Relaxed structures: FrCu3S2

In FrCu3S2, every Cu atom was replaced by Li or Ag. Each began in the structure of FrCu3S2, and the atoms and the lattice relaxed within its symmetry.

FrCu3S2 (P-3m1), relaxed in PBEsol (VASP):
{"group": "P-3m1", "cell": {"a": 5.281, "c": 6.741}, "sites": [["Cu", "3f", 0, 0.5, 0.5], ["Fr", "1a", 0, 0, 0], ["S", "2d", "1/3", "2/3", 0.2745]]}

FrCu3S2 (P-3m1), relaxed in vdW-DF2 (VASP) (doubtful: it relaxed to a cell whose proportions differ from the given one's by over 8%):
{"group": "P-3m1", "cell": {"a": 5.739, "c": 6.487}, "sites": [["Cu", "3f", 0, 0.5, 0.5], ["Fr", "1a", 0, 0, 0], ["S", "2d", "1/3", "2/3", 0.2724]]}

FrCu3S2 (P-3m1), relaxed in HSE06 (VASP):
{"group": "P-3m1", "cell": {"a": 5.538, "c": 6.746}, "sites": [["Cu", "3f", 0, 0.5, 0.5], ["Fr", "1a", 0, 0, 0], ["S", "2d", "1/3", "2/3", 0.2828]]}

FrLi3S2 (P-3m1), relaxed in PBEsol (VASP):
{"group": "P-3m1", "cell": {"a": 5.869, "c": 6.433}, "sites": [["Fr", "1a", 0, 0, 0], ["Li", "3f", 0, 0.5, 0.5], ["S", "2d", "1/3", "2/3", 0.2755]]}

FrLi3S2 (P-3m1), relaxed in vdW-DF2 (VASP):
{"group": "P-3m1", "cell": {"a": 5.995, "c": 6.591}, "sites": [["Fr", "1a", 0, 0, 0], ["Li", "3f", 0, 0.5, 0.5], ["S", "2d", "1/3", "2/3", 0.286]]}

FrLi3S2 (P-3m1), relaxed in r2SCAN (VASP):
{"group": "P-3m1", "cell": {"a": 5.948, "c": 6.556}, "sites": [["Fr", "1a", 0, 0, 0], ["Li", "3f", 0, 0.5, 0.5], ["S", "2d", "1/3", "2/3", 0.2839]]}

FrAg3S2 (P-3m1), relaxed in PBEsol (VASP):
{"group": "P-3m1", "cell": {"a": 5.836, "c": 6.292}, "sites": [["Ag", "3f", 0, 0.5, 0.5], ["Fr", "1a", 0, 0, 0], ["S", "2d", "1/3", "2/3", 0.2377]]}

FrAg3S2 (P-3m1), relaxed in vdW-DF2 (VASP) (doubtful: it relaxed to a cell whose proportions differ from the given one's by over 8%):
{"group": "P-3m1", "cell": {"a": 6.258, "c": 6.126}, "sites": [["Ag", "3f", 0, 0.5, 0.5], ["Fr", "1a", 0, 0, 0], ["S", "2d", "1/3", "2/3", 0.2275]]}

FrAg3S2 (P-3m1), relaxed in HSE06 (VASP):
{"group": "P-3m1", "cell": {"a": 6.049, "c": 6.537}, "sites": [["Ag", "3f", 0, 0.5, 0.5], ["Fr", "1a", 0, 0, 0], ["S", "2d", "1/3", "2/3", 0.253]]}
